Relaxed structures from a DFT study of the aqueous equilibrium [GeF2(OH)3]⁻ + H2O ⇌ [GeF2(OH)4]²⁻ + H⁺

They can include metastable forms and fragments. Learned potentials proposed many of the starting structures.

A dissolved species (2 F, 1 Ge, 4 H and 4 O atoms, charge -2, singlet), relaxed in B3LYP-D4 in a continuum of water:
11
pbc="F F F"
Ge -0.056 -0.148 -0.105
F 1.036 1.172 -0.955
F -1.072 -1.412 0.876
O -1.419 1.15 0.15
O -0.877 -0.618 -1.732
O 1.231 -1.474 -0.502
O 0.79 0.302 1.537
H -1.256 1.583 1
H -1.65 -0.05 -1.852
H 1.845 -1.509 0.244
H 1.427 1.003 1.339

A dissolved species (2 F, 1 Ge, 2 H and 3 O atoms, charge -2, singlet), relaxed in B3LYP-D4 in a continuum of water:
8
pbc="F F F"
Ge -0.141 0.417 0.034
F 1.179 1.777 -0.015
F -1.135 -1.266 0.039
O -1.513 1.445 0.204
O 0.488 -0.104 -1.609
O 0.765 -0.257 1.479
H 0.018 -0.917 -1.848
H 0.339 -1.095 1.716

A dissolved species (2 F, 1 Ge, 4 H and 4 O atoms, charge -2, singlet), relaxed in B3LYP-D4 in a continuum of water:
11
pbc="F F F"
Ge 0.064 0.403 0.025
F 1.041 1.751 0.896
F -1.207 1.724 -0.448
O 1.059 0.82 -1.527
O -0.845 0.15 1.675
O -1.048 -0.843 -0.892
O 1.357 -0.914 0.488
H 0.668 0.32 -2.258
H -1.584 -0.451 1.499
H -0.62 -1.709 -0.822
H 1.114 -1.25 1.363

A dissolved species (2 F, 1 Ge, 4 H and 4 O atoms, charge -2, singlet), relaxed in B3LYP-D4 in a continuum of water:
11
pbc="F F F"
Ge -0.137 0.319 -0.215
F 0.342 1.995 -0.923
F -1.598 0.304 -1.42
O -0.709 -1.312 0.581
O -1.192 1.266 1.037
O 1.444 0.422 0.846
O 0.805 -0.575 -1.601
H -0.396 -2.037 0.021
H 1.434 -0.34 1.443
H 1.72 -0.658 -1.298
H -1.713 0.617 1.531

A dissolved species with 12 outer waters (2 F, 1 Ge, 28 H and 16 O atoms, charge -2, singlet), relaxed in B3LYP-D4 in a continuum of water:
47
pbc="F F F"
Ge 0.274 0.028 -0.253
F 1.461 1.306 0.451
F -0.698 1.445 -1.053
O 1.36 -0.034 -1.779
O -0.741 0.306 1.335
O -1.033 -1.149 -0.976
O 1.271 -1.37 0.558
H 0.804 -0.248 -2.547
H -1.662 0.029 1.182
H -0.783 -2.067 -0.765
H 1.072 -1.409 1.512
O 0.38 -3.738 -0.477
H 0.733 -3.744 -1.393
H 0.806 -2.95 -0.058
O -3.282 2.09 -0.642
H -3.3 2.654 0.163
H -2.328 1.908 -0.797
O -3.126 6.345 1.065
H -3.153 5.395 1.329
H -2.783 6.806 1.845
O -0.836 2.704 2.483
H -0.77 1.802 2.053
H -0.737 2.54 3.432
O -3.221 3.652 1.687
H -2.36 3.31 2.058
H -3.9 3.402 2.333
O 4.159 0.968 0.473
H 4.231 -0.009 0.486
H 3.19 1.121 0.451
O -3.412 -0.582 0.235
H -2.622 -0.883 -0.281
H -3.522 0.353 -0.052
O -0.579 -1.512 -3.661
H -0.866 -1.37 -2.725
H 0.083 -2.231 -3.587
O 3.883 -1.849 0.37
H 4.126 -2.517 1.028
H 2.899 -1.7 0.478
O 3.344 -1.739 -2.365
H 2.645 -1.067 -2.127
H 3.719 -1.972 -1.49
O 1.408 -3.478 -3.094
H 1.73 -4.206 -3.645
H 2.205 -2.923 -2.876
O 0.342 -1.07 3.36
H -0.166 -0.533 2.694
H -0.243 -1.81 3.582
